Relaxed structures: MoNi

In MoNi, every Mo atom was replaced by Nb, Ta or W. Each began in the structure of MoNi, and the atoms and the lattice relaxed within its symmetry.

MoNi (P21/m), relaxed in LDA (VASP):
{"group": "P2_1/m", "cell": {"a": 2.558, "b": 4.15, "c": 4.716, "beta": 95.69}, "sites": [["Mo", "2e", 0.0864, 0.25, 0.3324], ["Ni", "2e", 0.49, 0.25, 0.8584]]}

MoNi (P21/m), relaxed in mBEEF (VASP):
{"group": "P2_1/m", "cell": {"a": 2.571, "b": 4.186, "c": 4.737, "beta": 95.3}, "sites": [["Mo", "2e", 0.0862, 0.25, 0.3351], ["Ni", "2e", 0.498, 0.25, 0.8591]]}

MoNi (P21/m), relaxed in r2SCAN (our DFT code):
{"group": "P2_1/m", "cell": {"a": 2.585, "b": 4.208, "c": 4.758, "beta": 95.22}, "sites": [["Mo", "2e", 0.0844, 0.25, 0.3341], ["Ni", "2e", 0.4967, 0.25, 0.858]]}

MoNi (P21/m), relaxed in HSE06 (our DFT code):
{"group": "P2_1/m", "cell": {"a": 2.568, "b": 4.183, "c": 4.756, "beta": 95.21}, "sites": [["Mo", "2e", 0.0861, 0.25, 0.3349], ["Ni", "2e", 0.4978, 0.25, 0.8586]]}

NbNi (P21/m), relaxed in LDA (VASP):
{"group": "P2_1/m", "cell": {"a": 2.675, "b": 4.291, "c": 4.718, "beta": 94.55}, "sites": [["Nb", "2e", 0.0818, 0.25, 0.3095], ["Ni", "2e", 0.496, 0.75, 0.1643]]}

NbNi (P21/m), relaxed in r2SCAN (our DFT code):
{"group": "P2_1/m", "cell": {"a": 2.706, "b": 4.369, "c": 4.786, "beta": 94.85}, "sites": [["Nb", "2e", 0.0887, 0.25, 0.3079], ["Ni", "2e", 0.4963, 0.75, 0.1658]]}

NbNi (P21/m), relaxed in HSE06 (our DFT code):
{"group": "P2_1/m", "cell": {"a": 2.668, "b": 4.363, "c": 4.815, "beta": 94.58}, "sites": [["Nb", "2e", 0.0909, 0.25, 0.3046], ["Ni", "2e", 0.4958, 0.75, 0.1675]]}

TaNi (P21/m), relaxed in LDA (VASP):
{"group": "P2_1/m", "cell": {"a": 2.7, "b": 4.315, "c": 4.676, "beta": 95.02}, "sites": [["Ni", "2e", 0.4967, 0.75, 0.1691], ["Ta", "2e", 0.0846, 0.25, 0.3066]]}

TaNi (P21/m), relaxed in r2SCAN (our DFT code):
{"group": "P2_1/m", "cell": {"a": 2.729, "b": 4.385, "c": 4.727, "beta": 95.47}, "sites": [["Ni", "2e", 0.4995, 0.75, 0.172], ["Ta", "2e", 0.0911, 0.25, 0.3041]]}

TaNi (P21/m), relaxed in HSE06 (our DFT code):
{"group": "P2_1/m", "cell": {"a": 2.702, "b": 4.398, "c": 4.756, "beta": 95.48}, "sites": [["Ni", "2e", 0.4947, 0.25, 0.8252], ["Ta", "2e", 0.0938, 0.25, 0.2999]]}

WNi (started in Cmcm), relaxed in LDA (VASP):
{"group": "P2_1/m", "cell": {"a": 2.576, "b": 4.031, "c": 5.047, "beta": 104.68}, "sites": [["Ni", "2e", 0.4352, 0.75, 0.8696], ["W", "2e", 0.1651, 0.75, 0.3318]]}

WNi (Cmcm), relaxed in mBEEF (VASP):
{"group": "Cmcm", "cell": {"a": 2.565, "b": 9.828, "c": 4.037}, "sites": [["Ni", "4c", 0, 0.4345, 0.75], ["W", "4c", 0, 0.167, 0.75]]}

WNi (started in Cmcm), relaxed in r2SCAN (our DFT code):
{"group": "P2_1/m", "cell": {"a": 2.591, "b": 4.073, "c": 5.106, "beta": 104.55}, "sites": [["Ni", "2e", 0.4359, 0.75, 0.8701], ["W", "2e", 0.1656, 0.75, 0.3334]]}

WNi (started in Cmcm), relaxed in HSE06 (our DFT code):
{"group": "P2_1/m", "cell": {"a": 2.567, "b": 4.075, "c": 5.114, "beta": 104.55}, "sites": [["Ni", "2e", 0.4357, 0.25, 0.8706], ["W", "2e", 0.166, 0.25, 0.3331]]}

NbNi (P21/m), held on the lattice of MoNi, relaxed in PBEsol (our DFT code):
{"group": "P2_1/m", "cell": {"a": 2.574, "b": 4.183, "c": 4.742, "beta": 95.46}, "sites": [["Nb", "2e", 0.0847, 0.25, 0.3149], ["Ni", "2e", 0.4994, 0.25, 0.8428]]}

NbNi (P21/m), held on the lattice of MoNi, relaxed in LDA (VASP):
{"group": "P2_1/m", "cell": {"a": 2.558, "b": 4.15, "c": 4.717, "beta": 95.71}, "sites": [["Nb", "2e", 0.0855, 0.25, 0.3145], ["Ni", "2e", 0.4982, 0.25, 0.8434]]}

NbNi (P21/m), held on the lattice of MoNi, relaxed in r2SCAN (our DFT code):
{"group": "P2_1/m", "cell": {"a": 2.585, "b": 4.208, "c": 4.758, "beta": 95.2}, "sites": [["Nb", "2e", 0.0858, 0.25, 0.3129], ["Ni", "2e", 0.4995, 0.75, 0.1589]]}

NbNi (P21/m), held on the lattice of MoNi, relaxed in HSE06 (our DFT code):
{"group": "P2_1/m", "cell": {"a": 2.567, "b": 4.183, "c": 4.759, "beta": 95.28}, "sites": [["Nb", "2e", 0.0875, 0.25, 0.3104], ["Ni", "2e", 0.4973, 0.25, 0.8415]]}
